Relaxed structures from a DFT study of a Ge vacancy near the interface of pseudomorphic Si0.75Ge0.25 on Si(001)

They can include metastable forms and reference structures, such as a clean host or a free molecule. Learned potentials proposed many of the starting structures, and made any amorphous part.

A periodic cell (Ge59Si420, charge -1, net moment 1 μB), relaxed in HSE06:
479
Lattice="12.174 12.174 0 -12.174 12.174 0 0 0 32.9198" pbc="T T T"
Si -0.61 1.855 0.692
Ge -1.832 5.476 0.715
Si 1.829 6.684 0.708
Si -6.707 7.927 0.705
Si 5.469 7.926 0.705
Ge -3.054 9.136 0.713
Ge 9.12 9.135 0.713
Ge 0.63 10.308 0.69
Si -7.905 11.566 0.714
Si 4.27 11.566 0.715
Si -4.259 12.774 0.686
Si 7.914 12.774 0.685
Si -0.61 14.03 0.693
Si -9.137 15.205 0.71
Si 3.037 15.207 0.711
Si -5.494 16.462 0.688
Si 6.677 16.464 0.688
Ge -1.831 17.648 0.715
Si 1.829 18.858 0.709
Ge 0.63 22.481 0.69
Ge 0.013 0.025 2.089
Si -1.205 3.633 2.106
Si 2.405 4.85 2.06
Si -6.071 6.111 2.055
Si 6.107 6.11 2.054
Si -2.424 7.311 2.122
Si 1.23 8.479 2.11
Si -7.319 9.739 2.087
Si 4.856 9.739 2.086
Si -3.704 10.981 2.088
Si 8.469 10.98 2.087
Ge 0.013 12.2 2.089
Si -8.514 13.389 2.081
Si 3.659 13.391 2.08
Ge -4.862 14.619 2.085
Ge 7.308 14.619 2.082
Si -1.204 15.806 2.109
Si 2.404 17.024 2.062
Si -2.422 19.483 2.122
Si 1.231 20.651 2.11
Ge 4.25 5.497 3.439
Si -4.266 6.712 3.438
Ge 4.245 17.672 3.443
Si -4.262 18.885 3.439
Si -3.012 3.03 3.479
Si 0.603 4.276 3.461
Si -0.594 7.896 3.48
Si -9.135 9.136 3.469
Si 3.04 9.138 3.467
Si -5.505 10.354 3.461
Si 6.668 10.354 3.461
Ge -1.869 11.57 3.501
Ge 10.304 11.568 3.499
Si -10.307 12.784 3.47
Si 1.866 12.787 3.471
Si -6.703 13.969 3.463
Si 5.467 13.971 3.465
Si -3.007 15.204 3.484
Si 0.603 16.45 3.467
Si -0.592 20.066 3.48
Si 3.611 7.322 4.841
Si -4.883 8.519 4.792
Si 7.296 8.518 4.79
Si -1.203 9.71 4.835
Si -9.704 10.974 4.829
Si 2.468 10.977 4.826
Si -6.083 12.176 4.842
Si 6.086 12.176 4.841
Si 3.608 19.496 4.849
Si -1.2 21.881 4.831
Ge 1.21 2.434 4.872
Ge -3.644 4.88 4.855
Si 0.004 6.079 4.858
Si -2.453 13.419 4.904
Si 9.717 13.419 4.897
Ge 1.208 14.609 4.879
Ge -7.303 15.799 4.879
Ge 4.864 15.8 4.883
Ge -3.637 17.055 4.861
Si 0.006 18.252 4.865
Si 1.823 6.683 6.224
Ge -6.695 7.886 6.215
Ge 5.481 7.887 6.207
Ge -3.046 9.082 6.21
Ge 0.621 10.371 6.227
Si -7.907 11.615 6.207
Si 4.26 11.617 6.207
Si -4.287 12.814 6.231
Si 7.883 12.813 6.226
Si 1.822 18.858 6.237
Ge -3.039 21.255 6.21
Ge 0.619 22.542 6.227
Si -0.644 1.827 6.273
Si 3.032 3.049 6.288
Si -1.793 5.466 6.254
Si -0.641 14 6.286
Si 3.027 15.221 6.299
Si -5.463 16.425 6.269
Si 6.703 16.428 6.268
Si -1.787 17.643 6.267
Si -0.002 0.03 7.645
Si -1.218 3.652 7.639
Si 2.428 4.878 7.622
Si -2.456 7.248 7.621
Si 1.21 8.499 7.583
Ge -7.288 9.788 7.616
Ge 4.881 9.787 7.608
Ge -3.64 10.977 7.631
Ge 8.542 10.979 7.623
Si -8.513 13.398 7.622
Si 3.652 13.394 7.634
Si -4.869 14.612 7.628
Si 7.296 14.612 7.618
Si 2.429 17.052 7.638
Si -6.09 18.228 7.625
Si 6.082 18.227 7.635
Si -2.448 19.428 7.635
Si 1.209 20.677 7.595
Si -0.002 12.201 7.657
Si -1.215 15.827 7.654
Si 0.613 4.267 8.998
Si 4.266 5.443 8.982
Si -4.267 6.644 8.986
Ge -0.619 7.913 8.999
Ge 3.006 9.133 9.01
Si -5.464 10.356 9.034
Si 6.711 10.358 9.012
Si -1.798 11.57 9.04
Si 10.377 11.592 9.037
Si -10.341 12.809 8.984
Si 1.831 12.794 9.01
Si -6.696 14.029 8.987
Si 5.475 14.029 8.989
Si -3.05 15.203 9.009
Si 9.115 15.205 8.988
Si 0.614 16.443 9.02
Si 4.264 17.619 9.001
Si -4.27 18.823 8.983
Ge -0.618 20.107 9.027
Ge 3.004 21.326 9.017
Si 1.246 2.447 10.349
Si -3.68 4.836 10.356
Si 0.011 6.075 10.379
Ge 3.652 7.248 10.415
Ge -4.846 8.495 10.402
Ge 7.311 8.502 10.389
Si -1.218 9.75 10.421
Si -9.805 11.002 10.384
Si 2.372 10.968 10.394
Ge -6.071 12.21 10.406
Ge 6.121 12.205 10.391
Si -2.445 13.382 10.38
Si 9.736 13.409 10.372
Si 1.254 14.624 10.375
Si -7.314 15.822 10.378
Si 4.871 15.82 10.394
Si -3.696 17.017 10.364
Si 0.026 18.259 10.401
Ge 3.661 19.446 10.421
Si -1.218 21.964 10.438
Si 3.022 3.096 11.745
Ge -1.832 5.428 11.749
Ge -1.859 17.682 11.745
Ge -0.607 1.883 11.757
Si 1.806 6.613 11.793
Si -6.677 7.881 11.814
Si 5.49 7.859 11.802
Si -3.01 9.127 11.809
Si 9.133 9.171 11.791
Si 0.608 10.298 11.794
Ge -7.985 11.613 11.798
Ge 4.222 11.574 11.773
Si -4.219 12.792 11.806
Si 7.961 12.82 11.793
Ge -0.582 13.953 11.761
Si 3.048 15.235 11.77
Si -5.498 16.426 11.758
Si 6.697 16.434 11.758
Si 1.807 18.868 11.81
Si 0.606 22.571 11.803
Si -2.44 7.269 13.143
Si 1.242 8.451 13.133
Si -4.859 14.622 13.134
Si 7.397 14.662 13.139
Si -2.496 19.511 13.148
Si 1.23 20.733 13.132
Si 0.003 0.052 13.172
Si 2.24 4.778 13.186
Ge -7.306 9.734 13.193
Ge 4.876 9.701 13.194
Si -3.631 10.948 13.162
Si 8.534 10.988 13.162
Si 0.023 12.104 13.171
Si 3.632 13.423 13.156
Si -8.61 13.482 13.161
Ge -1.219 15.824 13.184
Si 2.448 17.052 13.157
Si -6.133 18.211 13.171
Si 6.103 18.241 13.168
Ge -0.841 3.791 13.304
Si -2.928 3.136 14.472
Si 4.148 5.435 14.485
Si -4.249 6.689 14.534
Ge -0.526 7.639 14.544
Si -1.782 11.447 14.527
Si 10.358 11.594 14.522
Si 1.843 12.737 14.521
Ge -6.719 14.021 14.53
Ge 5.516 14.035 14.519
Si -3.077 15.209 14.544
Si 0.648 16.433 14.527
Si 4.255 17.695 14.532
Si -4.296 18.855 14.524
Ge -0.632 20.134 14.513
Si 3.013 9.074 14.557
Si -9.195 9.219 14.565
Si -5.441 10.359 14.558
Si 6.734 10.362 14.553
Si -10.459 13.071 14.564
Si 1.082 2.874 15.946
Si -3.629 4.866 15.898
Ge 0.181 5.55 15.948
Si 3.644 7.253 15.904
Si -4.854 8.515 15.898
Si 7.31 8.515 15.9
Si -1.172 9.596 15.907
Si 2.437 10.922 15.897
Si -9.807 11.128 15.882
Si -6.099 12.161 15.917
Si 6.093 12.168 15.92
Ge -2.438 13.327 15.902
Ge 9.735 13.452 15.899
Ge 1.234 14.584 15.916
Si -7.342 15.873 15.92
Si 4.874 15.881 15.918
Si -3.669 17.041 15.905
Ge 0.014 18.255 15.926
Si 3.635 19.538 15.899
Si -1.235 21.972 15.919
Si -0.596 1.905 17.304
Si 3.015 3.097 17.293
Si -1.822 5.413 17.305
Si 1.865 6.633 17.313
Si -6.694 7.932 17.257
Si 5.474 7.903 17.252
Si -3.028 9.1 17.269
Si 9.127 9.137 17.27
Si 0.612 10.318 17.266
Si -7.945 11.587 17.259
Si 4.257 11.553 17.262
Si -4.296 12.757 17.297
Si 7.896 12.791 17.291
Si -0.615 13.985 17.308
Si 3.081 15.232 17.293
Si -5.497 16.447 17.268
Si 6.712 16.453 17.265
Si -1.856 17.637 17.288
Si 1.86 18.895 17.301
Si 0.601 22.575 17.266
Si 0.003 0.043 18.634
Si -6.083 6.101 18.625
Si 6.092 6.096 18.641
Si -2.412 7.281 18.63
Si 1.219 8.492 18.626
Si 4.867 9.727 18.624
Si -7.319 9.754 18.619
Si -3.652 10.931 18.634
Si 8.514 10.961 18.638
Si -0.002 12.146 18.638
Si -8.541 13.414 18.623
Si 3.659 13.384 18.634
Si -4.881 14.614 18.629
Si 7.291 14.62 18.643
Si -1.229 15.82 18.648
Si 2.446 17.052 18.648
Si -2.433 19.485 18.634
Si 1.222 20.733 18.626
Si -1.263 3.641 18.722
Si 2.481 4.877 18.722
Si 0.607 4.267 20.025
Si -4.254 6.693 19.99
Si -0.603 7.905 20.001
Si -9.13 9.144 19.998
Si 3.044 9.117 19.99
Si -5.487 10.343 19.989
Si 6.689 10.344 19.995
Si -1.831 11.553 19.999
Si 10.345 11.583 19.99
Si -10.348 12.796 20.005
Si 1.826 12.775 19.991
Si -6.707 14.011 19.991
Si 5.474 13.998 20.005
Si -3.057 15.214 20.002
Si 0.608 16.44 19.995
Si 4.273 17.659 20.002
Si -4.257 18.879 20
Si -0.602 20.101 19.986
Si 4.3 5.487 20.051
Si 9.092 15.204 20.05
Si -6.09 12.178 21.346
Si -1.216 21.926 21.349
Si 1.216 2.439 21.376
Si -3.669 4.877 21.377
Si 0.001 6.091 21.379
Si 3.66 7.316 21.38
Si -4.872 8.519 21.352
Si 7.304 8.527 21.364
Si -1.219 9.731 21.36
Si 2.436 10.948 21.352
Si -9.737 10.967 21.362
Si 6.085 12.17 21.361
Si -2.44 13.385 21.356
Si 9.725 13.379 21.385
Si 1.214 14.606 21.35
Si -7.288 15.822 21.385
Si 4.868 15.828 21.363
Si -3.653 17.047 21.36
Si 0.003 18.271 21.352
Si 3.653 19.486 21.356
Si -0.613 1.825 22.73
Si 3.046 3.047 22.731
Si -1.833 5.481 22.729
Si 1.829 6.702 22.733
Si -6.696 7.914 22.72
Si 5.484 7.922 22.735
Si -3.048 9.129 22.719
Si 9.134 9.137 22.718
Si 0.608 10.347 22.718
Si -7.91 11.571 22.719
Si 4.258 11.563 22.719
Si -4.266 12.78 22.717
Si 7.903 12.77 22.738
Si -0.612 14 22.714
Si 3.037 15.219 22.717
Si -5.465 16.433 22.737
Si 6.685 16.437 22.735
Si -1.823 17.657 22.715
Si 1.827 18.875 22.717
Si 0.608 22.528 22.718
Si -0.002 0 24.088
Si -1.222 3.653 24.088
Si 2.436 4.873 24.09
Si 6.09 6.089 24.088
Si -2.441 7.306 24.087
Si 1.216 8.527 24.088
Si -7.303 9.742 24.078
Si 4.871 9.746 24.091
Si -3.655 10.956 24.08
Si 8.52 10.95 24.095
Si -0.002 12.175 24.078
Si -8.519 13.393 24.086
Si 3.648 13.392 24.078
Si -4.862 14.603 24.089
Si 7.3 14.606 24.087
Si -1.217 15.828 24.077
Si 2.431 17.046 24.078
Si 6.079 18.264 24.089
Si -2.433 19.481 24.077
Si 1.216 20.7 24.079
Si 0.607 4.264 25.447
Si 4.263 5.48 25.447
Si -4.265 6.695 25.447
Si -0.613 7.916 25.446
Si -9.131 9.135 25.438
Si 3.043 9.136 25.447
Si -5.48 10.347 25.444
Si -1.828 11.567 25.442
Si -10.348 12.785 25.446
Si 1.823 12.786 25.441
Si -6.693 14 25.445
Si 5.473 13.998 25.444
Si -3.037 15.215 25.445
Si 9.127 15.215 25.448
Si 0.607 16.438 25.441
Si 4.253 17.654 25.445
Si -4.256 18.871 25.445
Si -0.609 20.089 25.442
Si 6.694 10.347 25.455
Si 10.347 11.566 25.451
Si 1.217 2.438 26.807
Si -3.658 4.867 26.807
Si -0.004 6.089 26.808
Si 3.651 7.307 26.803
Si -4.87 8.522 26.805
Si 7.306 8.518 26.809
Si -1.219 9.742 26.806
Si -9.738 10.959 26.803
Si 2.434 10.963 26.804
Si -6.088 12.173 26.806
Si 6.083 12.176 26.808
Si -2.432 13.391 26.809
Si 9.738 13.393 26.812
Si 1.217 14.613 26.803
Si -7.303 15.826 26.805
Si 4.866 15.826 26.802
Si -3.653 17.04 26.804
Si -0.003 18.263 26.804
Si 3.647 19.482 26.8
Si -1.217 21.913 26.808
Si -0.607 1.831 28.171
Si 3.046 3.046 28.166
Si -1.831 5.475 28.167
Si 1.826 6.699 28.165
Si -6.698 7.911 28.16
Si 5.478 7.909 28.163
Si -3.045 9.134 28.167
Si 9.13 9.132 28.169
Si 0.609 10.351 28.164
Si -7.915 11.567 28.168
Si 4.257 11.568 28.17
Si -4.263 12.783 28.166
Si 7.908 12.784 28.169
Si -0.605 14.004 28.169
Si 3.043 15.22 28.166
Si -5.48 16.432 28.167
Si 6.689 16.432 28.167
Si -1.829 17.649 28.166
Si 1.825 18.874 28.164
Si 0.611 22.523 28.165
Si -1.219 3.654 29.536
Si 2.436 4.874 29.525
Si 6.078 6.082 29.526
Si -2.442 7.302 29.522
Si 1.22 8.526 29.525
Si -7.303 9.735 29.52
Si 4.872 9.736 29.52
Si -3.654 10.961 29.53
Si 8.52 10.96 29.53
Si -12.169 12.176 29.525
Si 0.006 12.177 29.526
Si -8.522 13.395 29.53
Si 3.651 13.397 29.531
Si -4.875 14.605 29.53
Si 7.297 14.607 29.532
Si -1.218 15.828 29.534
Si 2.435 17.049 29.523
Si 6.076 18.259 29.524
Si -2.441 19.474 29.523
Si 1.22 20.699 29.526
Si 0.616 4.265 30.889
Si 4.255 5.479 30.897
Si -4.274 6.697 30.88
Si -0.611 7.909 30.874
Si -9.121 9.125 30.886
Si 3.054 9.126 30.886
Si 6.69 10.35 30.886
Si -5.484 10.35 30.886
Si -1.822 11.575 30.883
Si 10.351 11.574 30.883
Si -10.346 12.784 30.892
Si 1.828 12.784 30.893
Si -6.7 14.001 30.899
Si 5.473 14.003 30.901
Si -3.049 15.213 30.89
Si 9.123 15.215 30.891
Si 0.616 16.439 30.889
Si 4.254 17.655 30.895
Si -4.272 18.87 30.881
Si -0.611 20.082 30.875
Si -3.681 4.868 32.236
Si 0.019 6.099 32.243
Si -4.901 8.515 32.24
Si 7.273 8.515 32.239
Si -1.221 9.736 32.217
Si -9.7 10.961 32.237
Si 2.475 10.961 32.238
Si -3.68 17.04 32.235
Si 0.019 18.272 32.244
Si -1.222 21.909 32.218
Si 1.22 2.438 32.253
Si 3.649 7.304 32.265
Si -6.088 12.171 32.257
Si 6.085 12.172 32.256
Si -2.431 13.393 32.258
Si 9.742 13.393 32.258
Si 1.22 14.613 32.253
Si -7.318 15.827 32.263
Si 4.854 15.829 32.262
Si 3.648 19.478 32.265

A periodic cell (Ge59Si420, charge -2), relaxed in HSE06:
479
Lattice="12.174 12.174 0 -12.174 12.174 0 0 0 32.9198" pbc="T T T"
Si -0.609 1.852 0.694
Ge -1.83 5.471 0.716
Si 1.83 6.679 0.709
Si -6.703 7.922 0.709
Si 5.468 7.923 0.706
Ge -3.052 9.131 0.716
Ge 9.12 9.133 0.716
Ge 0.631 10.303 0.691
Si -7.901 11.561 0.719
Si 4.27 11.561 0.717
Si -4.257 12.768 0.69
Si 7.914 12.771 0.689
Si -0.609 14.024 0.695
Si -9.135 15.201 0.712
Si 3.037 15.2 0.714
Si -5.494 16.458 0.689
Si 6.679 16.457 0.693
Ge -1.83 17.645 0.716
Si 1.831 18.854 0.71
Ge 0.633 22.478 0.695
Ge 0.015 0.022 2.093
Si -1.204 3.628 2.111
Si 2.406 4.844 2.063
Si -6.066 6.105 2.06
Si 6.105 6.105 2.056
Si -2.42 7.304 2.126
Si 1.232 8.471 2.113
Si -7.312 9.733 2.095
Si 4.855 9.733 2.092
Si -3.7 10.973 2.095
Si 8.47 10.976 2.092
Ge 0.015 12.192 2.094
Si -8.512 13.384 2.085
Si 3.658 13.382 2.088
Ge -4.863 14.613 2.087
Ge 7.308 14.611 2.092
Si -1.204 15.801 2.11
Si 2.406 17.019 2.064
Si -2.422 19.479 2.124
Si 1.237 20.646 2.116
Ge 4.25 5.488 3.445
Si -4.259 6.702 3.446
Ge 4.25 17.661 3.447
Si -4.263 18.876 3.441
Si -3.009 3.022 3.486
Si 0.605 4.267 3.468
Si -0.588 7.882 3.486
Si -9.126 9.126 3.478
Si 3.041 9.125 3.475
Si -5.498 10.341 3.474
Si 6.669 10.346 3.468
Ge -1.863 11.554 3.511
Ge 10.306 11.563 3.505
Si -10.305 12.777 3.477
Si 1.866 12.77 3.48
Si -6.702 13.962 3.47
Si 5.466 13.956 3.476
Si -3.008 15.195 3.486
Si 0.604 16.44 3.467
Si -0.59 20.06 3.482
Si -4.868 8.503 4.807
Si 7.293 8.507 4.795
Si -1.194 9.691 4.848
Si -9.7 10.965 4.835
Si 2.466 10.957 4.842
Si -6.08 12.166 4.849
Si -1.197 21.874 4.836
Ge 1.211 2.426 4.883
Ge -3.636 4.871 4.868
Si 0.008 6.066 4.87
Si 3.609 7.308 4.853
Si 6.082 12.159 4.859
Si -2.449 13.407 4.905
Si 9.72 13.412 4.906
Ge 1.21 14.597 4.88
Ge -7.304 15.79 4.889
Ge 4.869 15.79 4.891
Ge -3.641 17.045 4.864
Si 0.008 18.242 4.864
Si 3.622 19.482 4.859
Si 1.826 6.663 6.244
Ge -6.677 7.864 6.231
Ge 5.481 7.872 6.217
Ge -3.026 9.053 6.231
Si -7.905 11.605 6.215
Si 4.256 11.586 6.23
Si -4.279 12.8 6.235
Si 7.885 12.806 6.235
Si 1.826 18.844 6.235
Ge -3.039 21.241 6.208
Ge 0.623 22.535 6.234
Si -0.64 1.817 6.288
Si 3.033 3.037 6.303
Si -1.783 5.448 6.272
Ge 0.626 10.339 6.254
Si -0.637 13.983 6.288
Si 3.03 15.206 6.302
Si -5.465 16.415 6.279
Si 6.71 16.415 6.278
Si -1.786 17.627 6.263
Si 2.428 4.861 7.648
Si 1.209 8.462 7.623
Ge 4.863 9.748 7.642
Ge -7.28 9.773 7.618
Ge -3.625 10.958 7.631
Ge 8.539 10.963 7.621
Si -8.513 13.385 7.636
Si 3.653 13.378 7.639
Si -4.864 14.598 7.63
Si 7.303 14.604 7.634
Si 2.432 17.04 7.636
Si -6.096 18.216 7.641
Si -2.449 19.41 7.628
Si 1.212 20.661 7.592
Si 0.003 0.02 7.659
Si -1.21 3.638 7.664
Si -2.435 7.219 7.659
Si 0.002 12.183 7.664
Si -1.211 15.812 7.652
Si 6.106 18.206 7.662
Si 0.621 4.242 9.035
Si 4.264 5.427 9.011
Si -4.236 6.605 9.032
Si -5.447 10.333 9.027
Si 6.709 10.343 9.013
Si -1.788 11.548 9.049
Si 10.372 11.568 9.034
Si -10.339 12.804 9.009
Si 1.836 12.773 9.016
Si -6.686 14.013 8.992
Si 5.475 14.016 8.993
Si -3.042 15.188 9.01
Si 9.122 15.192 9.013
Si 0.619 16.426 9.018
Si 4.266 17.606 9.001
Si -4.267 18.81 8.985
Ge -0.618 20.084 9.016
Ge 3.009 21.309 9.012
Ge -0.602 7.858 9.067
Ge 2.996 9.069 9.072
Si 1.255 2.436 10.398
Si -3.631 4.804 10.433
Ge -4.837 8.477 10.407
Ge 7.311 8.491 10.388
Si -1.212 9.729 10.44
Si 2.37 10.946 10.405
Si -9.797 10.98 10.382
Ge -6.049 12.185 10.392
Ge 6.115 12.188 10.392
Si -2.437 13.366 10.382
Si 9.731 13.378 10.373
Si 1.258 14.607 10.375
Si -7.3 15.802 10.388
Si 4.869 15.81 10.393
Si -3.684 17.004 10.363
Si 0.032 18.242 10.397
Ge 3.666 19.433 10.42
Si -1.22 21.935 10.424
Si 0.04 6.011 10.475
Ge 3.614 7.17 10.517
Ge -1.85 17.673 11.745
Ge -0.618 1.819 11.768
Si 3.064 3.064 11.777
Si -6.67 7.862 11.814
Si 5.498 7.852 11.811
Si -3.008 9.107 11.821
Si 9.134 9.16 11.789
Si 0.616 10.27 11.811
Ge -7.952 11.571 11.774
Ge 4.218 11.561 11.779
Si -4.212 12.78 11.806
Si 7.949 12.802 11.795
Ge -0.576 13.938 11.764
Si 3.047 15.222 11.772
Si -5.481 16.419 11.761
Si 6.687 16.42 11.764
Si 1.813 18.848 11.806
Si 0.606 22.525 11.781
Ge -1.773 5.364 11.888
Si 1.796 6.474 11.976
Si -8.579 13.414 13.135
Si -4.852 14.613 13.134
Si 7.319 14.628 13.136
Si -2.472 19.511 13.148
Si 1.243 20.712 13.125
Si -2.434 7.269 13.181
Si 1.238 8.427 13.17
Ge -7.295 9.711 13.19
Ge 4.877 9.694 13.201
Si -3.632 10.938 13.167
Si 8.536 10.977 13.163
Si 0.016 12.087 13.178
Si -12.149 12.162 13.152
Si 3.605 13.406 13.159
Ge -1.213 15.816 13.184
Si 2.451 17.039 13.157
Si -6.072 18.225 13.17
Si 6.103 18.229 13.172
Si 2.357 4.601 13.425
Ge -0.965 3.566 13.46
Si -3.069 3.076 14.509
Si 4.267 5.457 14.517
Si -4.26 6.689 14.545
Si -1.801 11.48 14.537
Si 10.361 11.594 14.512
Si 1.825 12.732 14.528
Si -10.448 13.066 14.507
Ge -6.718 14.023 14.523
Ge 5.468 14.018 14.529
Si -3.077 15.223 14.544
Si 0.65 16.434 14.528
Si 4.252 17.692 14.534
Si -4.262 18.871 14.531
Ge -0.618 20.14 14.512
Ge -0.558 7.733 14.594
Si 3.017 9.074 14.57
Si -9.19 9.215 14.556
Si -5.443 10.36 14.56
Si 6.733 10.363 14.555
Si 1.043 3.205 15.341
Si -9.807 11.14 15.839
Si -3.643 4.876 15.914
Ge 0.138 5.703 15.941
Si 3.65 7.263 15.92
Si -4.859 8.523 15.903
Si 7.315 8.525 15.905
Si -1.197 9.662 15.927
Si 2.432 10.926 15.906
Si -6.102 12.169 15.912
Si 6.086 12.165 15.925
Ge -2.447 13.355 15.907
Ge 9.723 13.435 15.916
Ge 1.229 14.588 15.92
Si -7.301 15.878 15.937
Si 4.866 15.883 15.923
Si -3.655 17.054 15.908
Ge 0.02 18.26 15.925
Si 3.636 19.542 15.893
Si -1.23 21.981 15.912
Si -0.497 2.06 17.071
Si 2.889 3.168 17.078
Si -7.966 11.618 17.236
Si 0.605 22.617 17.242
Si -1.833 5.486 17.303
Si 1.835 6.704 17.317
Si 5.477 7.92 17.259
Si -6.704 7.951 17.257
Si -3.046 9.13 17.282
Si 9.132 9.152 17.268
Si 0.603 10.352 17.28
Si 4.252 11.56 17.269
Si -4.305 12.775 17.298
Si 7.886 12.786 17.299
Si -0.622 14.004 17.314
Si 3.073 15.244 17.298
Si -5.471 16.455 17.279
Si 6.699 16.468 17.272
Si -1.848 17.651 17.29
Si 1.86 18.915 17.299
Si 0.005 0.168 18.506
Si -8.605 13.507 18.503
Si -1.241 3.659 18.635
Si 2.459 4.885 18.64
Si -6.097 6.121 18.629
Si 6.091 6.106 18.639
Si -2.443 7.313 18.642
Si 1.225 8.539 18.645
Si 4.87 9.742 18.634
Si -7.334 9.787 18.604
Si -3.666 10.957 18.64
Si 8.515 10.97 18.643
Si -0.006 12.174 18.647
Si 3.658 13.397 18.637
Si -4.881 14.627 18.636
Si 7.291 14.631 18.638
Si 2.439 17.071 18.649
Si -2.434 19.499 18.631
Si 1.215 20.768 18.609
Si -1.232 15.837 18.654
Si 10.377 11.645 19.922
Si -10.361 12.841 19.934
Si -6.762 14.044 19.929
Si -3.052 3.053 20.001
Si 0.603 4.285 19.975
Si 4.268 5.491 20.006
Si -4.273 6.722 19.999
Si -0.611 7.927 19.995
Si 3.044 9.149 20.005
Si -9.139 9.168 19.985
Si -5.507 10.368 19.984
Si 6.692 10.357 20.001
Si -1.838 11.571 20.001
Si 1.825 12.796 19.997
Si 5.476 14.014 20.003
Si -3.058 15.224 20.007
Si 0.604 16.459 19.998
Si 4.264 17.677 20.004
Si -4.26 18.892 19.997
Si -0.602 20.126 19.975
Si 1.21 2.464 21.337
Si -9.752 11.011 21.317
Si -6.125 12.217 21.31
Si -0.002 18.295 21.346
Si 3.643 19.51 21.35
Si -1.211 21.976 21.307
Si -3.662 4.887 21.351
Si 0 6.099 21.352
Si 3.653 7.319 21.359
Si -4.892 8.546 21.355
Si 7.303 8.538 21.363
Si -1.224 9.747 21.36
Si 2.438 10.975 21.364
Si 6.086 12.186 21.361
Si -2.444 13.4 21.36
Si 9.731 13.406 21.352
Si 1.212 14.626 21.354
Si -7.305 15.841 21.355
Si 4.866 15.843 21.361
Si -3.657 17.061 21.357
Si -0.611 1.846 22.705
Si 3.034 3.062 22.708
Si -1.832 5.495 22.71
Si 1.822 6.712 22.716
Si -6.709 7.934 22.719
Si 5.476 7.927 22.723
Si -3.058 9.147 22.714
Si 9.144 9.168 22.692
Si 0.604 10.363 22.717
Si -7.929 11.595 22.695
Si 4.26 11.583 22.725
Si -4.291 12.8 22.695
Si 7.914 12.791 22.719
Si -0.614 14.014 22.716
Si 3.037 15.235 22.718
Si -5.48 16.445 22.718
Si 6.694 16.45 22.72
Si -1.825 17.675 22.709
Si 1.822 18.894 22.713
Si 0.607 22.556 22.691
Si -0.005 0.021 24.07
Si -1.222 3.667 24.072
Si 2.431 4.884 24.075
Si -6.095 6.103 24.077
Si 6.084 6.098 24.078
Si -2.444 7.318 24.073
Si 1.213 8.536 24.078
Si -7.318 9.768 24.065
Si 4.868 9.753 24.082
Si -3.671 10.977 24.066
Si 8.522 10.969 24.08
Si -0.005 12.189 24.079
Si -8.53 13.412 24.07
Si 3.648 13.409 24.081
Si -4.873 14.619 24.076
Si 7.303 14.62 24.077
Si -1.22 15.845 24.073
Si 2.428 17.064 24.075
Si -2.432 19.508 24.061
Si 1.21 20.727 24.063
Si -3.045 3.053 25.438
Si 0.604 4.275 25.437
Si 4.257 5.488 25.438
Si -4.266 6.705 25.438
Si -0.617 7.926 25.437
Si 3.039 9.143 25.439
Si -9.138 9.152 25.43
Si -5.49 10.362 25.433
Si 6.695 10.357 25.442
Si -1.839 11.581 25.432
Si 10.349 11.58 25.439
Si -10.353 12.799 25.435
Si 1.821 12.797 25.441
Si -6.702 14.011 25.434
Si 5.477 14.012 25.44
Si -3.045 15.227 25.435
Si 0.605 16.45 25.438
Si 4.255 17.665 25.438
Si -4.257 18.886 25.429
Si -0.609 20.106 25.432
Si 1.214 2.449 26.8
Si -3.659 4.876 26.8
Si -0.007 6.098 26.8
Si 3.648 7.314 26.797
Si -4.876 8.533 26.795
Si 7.305 8.529 26.799
Si -1.227 9.753 26.796
Si -9.744 10.973 26.798
Si 2.432 10.969 26.8
Si -6.095 12.185 26.799
Si 6.084 12.183 26.801
Si -2.438 13.404 26.803
Si 9.738 13.403 26.805
Si 1.215 14.623 26.802
Si -7.308 15.835 26.798
Si 4.866 15.837 26.799
Si -3.655 17.054 26.794
Si -0.004 18.277 26.797
Si 3.645 19.495 26.791
Si -1.219 21.926 26.8
Si -0.608 1.837 28.167
Si 3.043 3.052 28.162
Si -1.832 5.481 28.162
Si 1.823 6.705 28.16
Si -6.7 7.918 28.154
Si 5.477 7.915 28.156
Si -3.05 9.14 28.16
Si 9.13 9.139 28.163
Si 0.605 10.357 28.157
Si -7.918 11.574 28.163
Si 4.257 11.573 28.165
Si -4.268 12.79 28.161
Si 7.909 12.789 28.164
Si -0.609 14.011 28.166
Si 3.044 15.227 28.163
Si -5.481 16.44 28.159
Si 6.69 16.439 28.164
Si -1.83 17.657 28.159
Si 1.825 18.882 28.159
Si 0.609 22.531 28.162
Si 0.004 0.008 29.524
Si -1.22 3.659 29.533
Si 2.434 4.879 29.521
Si 6.077 6.088 29.521
Si -2.445 7.307 29.518
Si 1.217 8.531 29.521
Si -7.304 9.741 29.516
Si 4.871 9.74 29.516
Si -3.656 10.966 29.525
Si 8.52 10.965 29.527
Si 0.003 12.181 29.522
Si -8.524 13.401 29.528
Si 3.651 13.401 29.528
Si -4.876 14.612 29.526
Si 7.297 14.611 29.529
Si -1.219 15.834 29.531
Si 2.435 17.054 29.521
Si 6.075 18.264 29.521
Si -2.442 19.48 29.52
Si 1.22 20.706 29.524
Si 0.616 4.266 30.888
Si 4.255 5.481 30.894
Si -4.274 6.698 30.88
Si -0.613 7.91 30.872
Si -9.12 9.127 30.886
Si 3.052 9.127 30.883
Si -5.484 10.351 30.884
Si 6.69 10.351 30.885
Si -1.824 11.575 30.881
Si 10.352 11.575 30.884
Si -10.345 12.785 30.892
Si 1.827 12.785 30.89
Si -6.699 14.003 30.898
Si 5.473 14.003 30.9
Si -3.05 15.215 30.888
Si 9.123 15.215 30.89
Si 0.616 16.441 30.888
Si 4.255 17.656 30.895
Si -4.273 18.872 30.879
Si -0.611 20.084 30.874
Si -3.682 4.866 32.237
Si 0.018 6.098 32.242
Si -4.9 8.515 32.24
Si 7.273 8.515 32.24
Si -1.221 9.735 32.217
Si -9.697 10.961 32.24
Si 2.475 10.96 32.237
Si -3.681 17.041 32.235
Si 0.019 18.272 32.244
Si -1.22 21.909 32.22
Si 1.22 2.438 32.254
Si 3.648 7.305 32.264
Si -6.087 12.171 32.258
Si 6.085 12.171 32.258
Si -2.431 13.392 32.258
Si 9.742 13.393 32.259
Si 1.219 14.612 32.254
Si -7.319 15.828 32.262
Si 4.855 15.828 32.264
Si 3.65 19.479 32.266
